Relaxed structures from a DFT study of Be on Ga's site at the Ga core of the 30° Shockley partial in GaAs (F-43m)

They can include metastable forms and reference structures, such as a clean host or a free molecule. Learned potentials proposed many of the starting structures, and made any amorphous part.

The defect in the dipole's cell (As288BeGa287, charge -1), relaxed in r2SCAN:
576
Lattice="21.4436 -19.6645 0.9696 20.3312 19.6645 -0.8532 0 0 16.0337" pbc="T T T"
As 12.494 9.412 -0.36
Ga 28.733 10.206 -0.277
As 17.198 6.134 -0.183
As 24.159 6.119 -0.15
Ga 19.521 6.94 -0.15
Ga 26.471 6.926 -0.196
As 19.492 9.394 -0.163
As 26.431 9.38 -0.208
Ga 14.83 10.22 -0.233
Ga 21.811 10.204 -0.157
As 14.855 12.68 -0.205
As 21.924 2.852 -0.069
Ga 17.264 3.683 -0.118
Ga 24.237 3.666 -0.088
As 21.808 12.66 -0.122
Ga 17.188 13.491 -0.132
Ga 24.118 13.474 -0.15
As 24.139 15.93 -0.075
Ga 22.03 0.4 0.047
As 17.25 15.946 -0.046
Ga 19.581 16.779 -0.019
As 12.969 -0.457 0.142
Ga 15.215 0.414 0.053
Ga 26.862 -2.85 0.236
Ga 12.986 -2.92 0.289
As 29.293 -6.931 0.401
As 31.641 -3.577 0.396
Ga 10.73 -6.312 0.472
Ga 31.622 -6.056 0.495
As 10.757 -3.9 0.477
As 8.394 -7.019 0.599
Ga 6.102 -2.903 0.72
Ga 33.995 -2.787 0.862
As 6.14 -0.427 0.86
Ga 3.902 0.444 0.966
As 41.222 -0.422 1.099
Ga 38.93 0.413 1.161
As 4.218 2.887 1.204
As 34.146 -0.347 1.276
Ga 6.579 3.69 1.267
As 6.635 6.148 1.369
Ga 34.425 3.735 1.519
As 34.517 6.181 1.545
Ga 8.98 6.935 1.556
Ga 11.328 10.262 1.617
As 11.427 2.811 1.683
As 13.69 6.134 1.721
Ga 29.941 6.956 1.72
As 29.897 9.407 1.702
As 9.583 -0.623 1.765
As 32.117 3.079 1.806
Ga 13.744 3.677 1.797
As 27.634 6.125 1.792
Ga 16.02 6.948 1.806
As 16.002 9.405 1.785
As 22.966 9.386 1.843
Ga 18.329 10.214 1.838
Ga 25.278 10.195 1.806
As 25.265 12.649 1.835
As 18.436 2.858 1.91
As 25.408 2.859 1.918
Ga 20.752 3.67 1.921
Ga 27.725 3.664 1.894
As 20.684 6.122 1.862
Ga 23.001 6.931 1.855
As 18.341 12.67 1.875
Ga 20.662 13.487 1.893
As 23.224 -0.417 2.048
As 30.046 -0.388 1.962
Ga 25.528 0.408 2.014
As 20.71 15.943 1.977
Ga 23.026 16.774 1.958
As 16.278 -0.415 2.114
Ga 11.765 0.397 2.075
Ga 18.577 0.409 2.069
As 18.724 -16.788 2.21
Ga 21.034 -15.958 2.175
As 21.043 -3.684 2.19
Ga 16.407 -2.869 2.217
Ga 23.357 -2.866 2.192
As 21.102 -13.502 2.251
Ga 16.48 -12.676 2.314
Ga 23.421 -12.683 2.261
As 16.496 -10.224 2.337
As 23.447 -10.226 2.289
Ga 18.803 -9.408 2.292
Ga 25.771 -9.409 2.332
As 18.786 -6.954 2.274
As 25.767 -6.952 2.305
Ga 21.098 -6.137 2.257
As 14.115 -3.707 2.308
As 28.055 -3.67 2.283
Ga 30.373 -2.795 2.319
Ga 14.152 -6.163 2.354
Ga 28.092 -6.124 2.377
Ga 9.557 -3.012 2.409
Ga 32.161 0.711 2.376
As 30.448 -10.253 2.483
Ga 11.873 -9.453 2.473
As 11.86 -7.006 2.497
As 32.792 -6.927 2.535
Ga 7.238 -6.207 2.616
As 7.252 -3.76 2.67
Ga 7.494 0.415 2.747
Ga 35.134 -6.138 2.757
As 35.186 -3.681 2.843
Ga 37.542 -2.883 2.937
As 2.833 -0.424 2.976
Ga 0.547 0.421 3.035
As 37.779 -0.431 3.145
Ga 35.494 0.382 3.242
As 7.795 2.83 3.259
As 35.602 2.865 3.461
Ga 10.169 3.59 3.608
As 10.163 6.076 3.594
Ga 33.32 6.946 3.565
As 12.495 9.411 3.649
Be 31.074 3.848 3.694
As 31.049 6.083 3.679
Ga 12.493 6.936 3.699
Ga 28.746 10.211 3.719
As 14.928 2.855 3.845
As 28.987 2.924 3.843
As 17.192 6.127 3.826
Ga 26.481 6.935 3.8
As 19.493 9.393 3.844
As 26.438 9.391 3.798
Ga 14.828 10.226 3.776
As 14.846 12.688 3.805
As 21.925 2.854 3.934
Ga 17.256 3.672 3.894
Ga 24.233 3.665 3.909
As 24.167 6.121 3.855
Ga 19.517 6.938 3.858
Ga 21.813 10.207 3.851
As 21.819 12.666 3.884
Ga 17.18 13.492 3.881
Ga 24.134 13.484 3.857
As 24.183 15.945 3.93
Ga 22.064 0.403 4.042
Ga 28.926 0.455 3.978
As 17.233 15.947 3.973
Ga 19.561 16.777 3.994
As 19.768 -0.417 4.064
As 26.649 -0.403 4.057
Ga 15.057 0.41 4.087
As 22.18 -16.781 4.173
Ga 17.56 -15.965 4.23
Ga 24.508 -15.951 4.184
As 17.575 -3.693 4.217
As 24.537 -3.682 4.219
Ga 19.877 -2.869 4.185
As 12.732 -0.436 4.198
As 17.633 -13.505 4.299
As 24.581 -13.495 4.268
Ga 19.94 -12.685 4.264
Ga 26.913 -12.681 4.332
As 19.962 -10.226 4.292
Ga 22.277 -9.408 4.289
As 15.322 -6.974 4.341
As 22.266 -6.952 4.27
Ga 17.624 -6.147 4.28
Ga 24.586 -6.136 4.294
Ga 12.939 -2.886 4.3
Ga 26.857 -2.846 4.25
As 13.038 -10.271 4.439
As 26.949 -10.219 4.35
Ga 15.332 -9.429 4.352
As 29.298 -6.927 4.407
As 31.658 -3.573 4.397
Ga 29.283 -9.399 4.459
Ga 10.671 -6.148 4.488
Ga 31.628 -6.053 4.5
As 10.637 -3.665 4.5
As 8.386 -7.001 4.604
Ga 6.171 -2.904 4.722
As 6.416 -0.438 4.817
Ga 34.035 -2.823 4.854
Ga 4.09 0.417 4.938
Ga 32.248 0.701 4.859
As 41.15 -0.423 5.127
Ga 38.859 0.417 5.2
As 4.247 2.875 5.202
As 34.363 -0.412 5.273
Ga 6.594 3.68 5.26
As 6.645 6.142 5.365
As 32.142 3.056 5.503
Ga 34.447 3.739 5.479
As 34.527 6.185 5.539
Ga 8.985 6.935 5.558
Ga 11.328 10.264 5.624
As 11.385 2.788 5.714
As 13.678 6.116 5.734
Ga 29.937 6.964 5.659
As 29.895 9.413 5.707
Ga 13.724 3.653 5.815
Ga 27.714 3.668 5.786
As 27.632 6.13 5.797
Ga 16.011 6.938 5.814
As 15.999 9.397 5.79
Ga 18.328 10.209 5.845
Ga 25.277 10.191 5.812
As 25.26 12.643 5.849
As 30.246 -0.334 5.945
As 18.442 2.858 5.916
As 25.401 2.859 5.913
Ga 20.756 3.67 5.926
As 20.686 6.122 5.868
Ga 23.002 6.93 5.856
As 22.965 9.384 5.85
As 18.344 12.665 5.878
Ga 20.665 13.486 5.896
Ga 18.595 0.408 6.041
Ga 25.49 0.408 6.042
As 20.718 15.943 5.974
Ga 23.034 16.78 5.951
As 16.303 -0.421 6.06
As 23.198 -0.419 6.074
As 18.708 -16.785 6.219
Ga 21.023 -15.956 6.187
As 21.04 -3.685 6.204
Ga 16.409 -2.874 6.209
Ga 23.352 -2.868 6.202
As 21.097 -13.499 6.26
Ga 16.487 -12.672 6.317
Ga 23.415 -12.675 6.271
As 16.499 -10.221 6.347
As 23.447 -10.219 6.297
Ga 18.804 -9.407 6.301
Ga 25.774 -9.401 6.342
As 18.785 -6.953 6.288
As 25.775 -6.943 6.313
Ga 14.157 -6.167 6.345
Ga 21.096 -6.138 6.269
As 14.118 -3.712 6.285
As 28.078 -3.651 6.286
Ga 30.401 -2.761 6.314
Ga 11.625 0.385 6.272
Ga 11.873 -9.457 6.436
As 11.864 -7.011 6.436
Ga 28.104 -6.111 6.383
As 30.45 -10.254 6.489
As 32.789 -6.926 6.545
Ga 7.231 -6.22 6.633
Ga 9.524 -3.011 6.625
As 7.226 -3.777 6.715
Ga 35.129 -6.138 6.775
As 35.173 -3.68 6.875
As 2.87 -0.416 6.914
Ga 7.351 0.435 6.947
Ga 37.525 -2.873 6.958
Ga 0.579 0.421 6.99
As 37.704 -0.415 7.201
As 9.516 -0.616 7.255
Ga 35.405 0.447 7.329
As 7.757 2.856 7.288
As 35.577 2.903 7.468
Ga 10.147 3.607 7.631
Ga 31.115 3.707 7.618
As 10.154 6.086 7.605
Ga 33.364 6.982 7.56
As 31.066 6.168 7.669
Ga 12.489 6.939 7.708
As 12.494 9.412 7.656
Ga 28.733 10.206 7.72
As 28.826 2.891 7.831
As 17.198 6.134 7.833
Ga 26.471 6.926 7.802
As 26.431 9.381 7.806
Ga 14.831 10.22 7.783
As 14.855 12.68 7.81
Ga 29.007 0.45 7.907
As 14.949 2.854 7.852
As 21.924 2.852 7.943
Ga 17.264 3.683 7.899
Ga 24.236 3.667 7.91
As 24.159 6.119 7.863
Ga 19.521 6.941 7.865
As 19.492 9.394 7.853
Ga 21.811 10.204 7.858
As 21.808 12.66 7.894
Ga 17.189 13.49 7.885
Ga 24.118 13.474 7.866
As 24.139 15.93 7.941
As 26.703 -0.405 8.032
As 17.252 15.945 7.97
Ga 19.582 16.779 7.997
As 19.726 -0.414 8.081
Ga 15.214 0.414 8.069
Ga 22.03 0.4 8.06
As 22.188 -16.783 8.171
Ga 17.556 -15.961 8.24
Ga 24.516 -15.954 8.182
As 17.56 -3.686 8.228
As 24.542 -3.681 8.225
Ga 19.865 -2.866 8.194
As 12.969 -0.457 8.158
As 17.631 -13.503 8.307
As 24.584 -13.498 8.268
Ga 19.94 -12.684 8.274
Ga 26.918 -12.691 8.333
As 19.964 -10.227 8.3
Ga 22.279 -9.408 8.299
As 22.27 -6.953 8.278
Ga 17.615 -6.141 8.289
Ga 24.59 -6.135 8.301
Ga 12.986 -2.92 8.304
Ga 26.862 -2.85 8.251
As 13.025 -10.227 8.445
As 26.949 -10.227 8.356
Ga 15.331 -9.417 8.359
As 15.31 -6.962 8.352
As 29.294 -6.931 8.417
As 31.642 -3.579 8.408
Ga 29.282 -9.404 8.466
Ga 10.73 -6.312 8.485
Ga 31.623 -6.058 8.51
As 10.757 -3.9 8.493
As 8.395 -7.019 8.61
Ga 6.101 -2.903 8.737
Ga 33.999 -2.802 8.878
As 6.14 -0.427 8.877
Ga 3.902 0.443 8.983
As 41.224 -0.422 9.116
Ga 38.932 0.413 9.175
As 4.217 2.887 9.221
As 34.162 -0.363 9.295
Ga 6.578 3.689 9.284
As 6.635 6.147 9.385
Ga 34.481 3.74 9.52
As 34.521 6.184 9.551
Ga 8.98 6.935 9.573
Ga 11.328 10.26 9.633
As 11.427 2.811 9.7
As 32.182 2.994 9.676
As 13.69 6.133 9.738
Ga 29.918 6.984 9.679
As 29.893 9.427 9.71
As 9.582 -0.623 9.781
Ga 13.744 3.677 9.814
As 27.627 6.131 9.805
Ga 16.02 6.948 9.822
As 16.002 9.404 9.802
Ga 25.278 10.195 9.819
As 18.437 2.858 9.926
As 25.39 2.856 9.926
Ga 20.754 3.67 9.935
Ga 27.693 3.673 9.857
As 20.684 6.123 9.878
Ga 23.001 6.932 9.868
As 22.966 9.386 9.859
Ga 18.329 10.214 9.855
As 25.266 12.649 9.851
As 18.341 12.67 9.892
Ga 20.662 13.487 9.91
As 30.042 -0.405 9.97
Ga 25.524 0.404 10.024
As 20.711 15.943 9.994
Ga 23.027 16.774 9.975
As 16.278 -0.415 10.13
As 23.221 -0.418 10.064
Ga 11.765 0.396 10.092
Ga 18.577 0.409 10.085
As 18.719 -16.787 10.22
Ga 21.031 -15.958 10.19
As 21.042 -3.685 10.206
Ga 16.408 -2.868 10.233
Ga 23.356 -2.868 10.207
As 21.101 -13.502 10.267
Ga 16.49 -12.675 10.328
Ga 23.42 -12.684 10.277
As 23.446 -10.227 10.305
Ga 18.805 -9.408 10.307
Ga 25.771 -9.411 10.349
As 18.786 -6.954 10.29
As 25.766 -6.955 10.322
Ga 21.098 -6.138 10.273
As 14.115 -3.705 10.324
As 28.052 -3.675 10.299
Ga 30.374 -2.814 10.335
As 16.498 -10.222 10.351
Ga 14.154 -6.161 10.369
Ga 28.092 -6.129 10.393
Ga 9.557 -3.013 10.424
Ga 32.17 0.66 10.394
As 30.448 -10.254 10.5
Ga 11.876 -9.448 10.482
As 11.861 -7.002 10.513
As 32.793 -6.93 10.551
Ga 7.238 -6.209 10.629
As 7.252 -3.761 10.685
Ga 35.136 -6.145 10.774
Ga 7.494 0.414 10.763
As 35.191 -3.69 10.859
Ga 37.546 -2.888 10.954
As 2.833 -0.424 10.993
Ga 0.547 0.421 11.053
As 37.79 -0.435 11.162
Ga 35.505 0.367 11.26
As 7.795 2.829 11.276
As 35.612 2.855 11.477
Ga 10.169 3.59 11.625
As 10.163 6.075 11.611
Ga 33.378 6.98 11.578
Ga 31.09 3.839 11.706
As 31.05 6.256 11.696
Ga 12.493 6.935 11.716
As 12.494 9.41 11.666
Ga 28.742 10.216 11.735
As 17.192 6.127 11.843
Ga 26.474 6.94 11.817
As 26.435 9.394 11.814
Ga 14.828 10.224 11.794
As 14.847 12.686 11.824
As 14.929 2.856 11.862
As 28.843 2.861 11.858
Ga 17.258 3.672 11.911
Ga 24.229 3.668 11.926
As 24.164 6.122 11.871
Ga 19.517 6.937 11.875
As 19.493 9.393 11.861
Ga 21.813 10.207 11.868
As 21.819 12.665 11.901
Ga 17.18 13.491 11.899
Ga 24.134 13.483 11.874
As 24.183 15.944 11.947
Ga 28.918 0.382 11.997
As 21.923 2.854 11.951
As 17.234 15.946 11.992
Ga 19.562 16.776 12.012
As 19.767 -0.417 12.08
As 26.629 -0.42 12.074
Ga 15.057 0.411 12.104
Ga 22.063 0.403 12.059
As 22.177 -16.781 12.189
Ga 17.571 -15.966 12.247
Ga 24.506 -15.952 12.201
As 17.576 -3.69 12.234
As 24.53 -3.69 12.236
Ga 19.878 -2.869 12.201
As 12.732 -0.435 12.215
As 17.634 -13.506 12.316
As 24.58 -13.496 12.285
Ga 19.942 -12.685 12.281
Ga 26.912 -12.682 12.348
As 19.961 -10.228 12.309
Ga 22.277 -9.41 12.306
As 22.263 -6.955 12.287
Ga 17.628 -6.143 12.296
Ga 24.584 -6.142 12.311
Ga 12.939 -2.885 12.317
Ga 26.85 -2.862 12.269
As 26.948 -10.221 12.367
Ga 15.345 -9.417 12.368
As 15.325 -6.966 12.358
As 29.297 -6.929 12.425
As 31.659 -3.579 12.416
As 13.047 -10.246 12.455
Ga 29.283 -9.402 12.476
Ga 10.672 -6.146 12.504
Ga 31.629 -6.059 12.517
As 10.637 -3.664 12.517
As 8.385 -6.998 12.621
Ga 6.172 -2.906 12.739
As 6.417 -0.439 12.834
Ga 34.041 -2.84 12.871
Ga 32.258 0.656 12.878
Ga 4.09 0.416 12.955
As 41.152 -0.423 13.145
Ga 38.862 0.416 13.22
As 4.246 2.874 13.218
As 34.381 -0.43 13.292
Ga 6.594 3.679 13.277
As 6.645 6.141 13.382
Ga 34.505 3.745 13.506
As 34.53 6.188 13.565
Ga 8.985 6.935 13.574
Ga 11.328 10.263 13.642
As 11.385 2.787 13.731
As 32.223 2.974 13.669
Ga 29.912 6.993 13.735
As 29.891 9.434 13.732
Ga 13.724 3.652 13.832
As 13.678 6.116 13.751
As 27.621 6.134 13.817
Ga 16.012 6.938 13.831
As 15.999 9.397 13.808
Ga 25.277 10.191 13.832
As 18.443 2.858 13.934
As 25.383 2.856 13.938
Ga 20.758 3.67 13.946
Ga 27.685 3.677 13.855
As 20.686 6.122 13.886
Ga 23.002 6.93 13.877
As 22.965 9.384 13.868
Ga 18.328 10.208 13.862
As 25.26 12.643 13.867
As 18.344 12.665 13.896
Ga 20.665 13.486 13.913
As 30.244 -0.346 13.968
As 20.718 15.943 13.991
Ga 23.034 16.78 13.968
As 16.303 -0.42 14.077
As 23.193 -0.422 14.092
Ga 18.595 0.409 14.058
Ga 25.486 0.403 14.066
As 18.706 -16.785 14.242
Ga 21.022 -15.956 14.206
As 21.039 -3.686 14.221
Ga 16.41 -2.873 14.227
Ga 23.351 -2.871 14.221
As 21.096 -13.5 14.279
Ga 16.496 -12.672 14.337
Ga 23.415 -12.676 14.288
As 23.447 -10.22 14.314
Ga 18.806 -9.407 14.32
As 18.785 -6.953 14.305
As 25.774 -6.945 14.331
Ga 21.096 -6.139 14.286
As 14.118 -3.71 14.302
As 28.075 -3.655 14.305
Ga 30.402 -2.776 14.336
Ga 11.625 0.385 14.289
As 16.5 -10.22 14.366
Ga 25.773 -9.403 14.359
Ga 14.159 -6.165 14.364
Ga 28.103 -6.115 14.4
As 30.45 -10.254 14.507
Ga 11.876 -9.452 14.461
As 11.864 -7.007 14.454
As 32.789 -6.927 14.564
Ga 9.524 -3.011 14.643
Ga 7.232 -6.221 14.653
As 7.227 -3.778 14.733
Ga 35.13 -6.14 14.795
As 35.173 -3.682 14.899
As 2.871 -0.416 14.931
Ga 37.524 -2.874 14.975
Ga 0.579 0.421 15.009
Ga 7.351 0.435 14.964
As 37.704 -0.415 15.218
As 9.516 -0.616 15.272
As 7.757 2.856 15.304
Ga 35.406 0.448 15.356
As 35.58 2.903 15.514
Ga 10.147 3.607 15.648
As 10.154 6.087 15.622
Ga 33.364 6.982 15.594
Ga 31.116 3.708 15.748
As 31.066 6.169 15.702
Ga 12.489 6.939 15.725
Ga 29.006 0.449 15.937
As 14.949 2.854 15.869
As 28.824 2.89 15.866
As 19.726 -0.415 16.099
As 26.702 -0.405 16.051
As 22.189 -16.783 16.189
Ga 24.517 -15.954 16.199
As 17.56 -3.686 16.245
As 24.541 -3.682 16.242
Ga 19.865 -2.866 16.212
Ga 17.559 -15.961 16.27
As 17.631 -13.503 16.33
As 24.585 -13.498 16.285
Ga 19.94 -12.684 16.293
As 19.964 -10.227 16.319
Ga 22.279 -9.408 16.316
As 22.269 -6.953 16.296
Ga 17.615 -6.141 16.307
Ga 24.59 -6.135 16.318
Ga 26.918 -12.691 16.35
As 26.949 -10.227 16.374
Ga 15.331 -9.417 16.38
As 15.31 -6.962 16.37
As 13.025 -10.228 16.466
Ga 29.282 -9.404 16.483
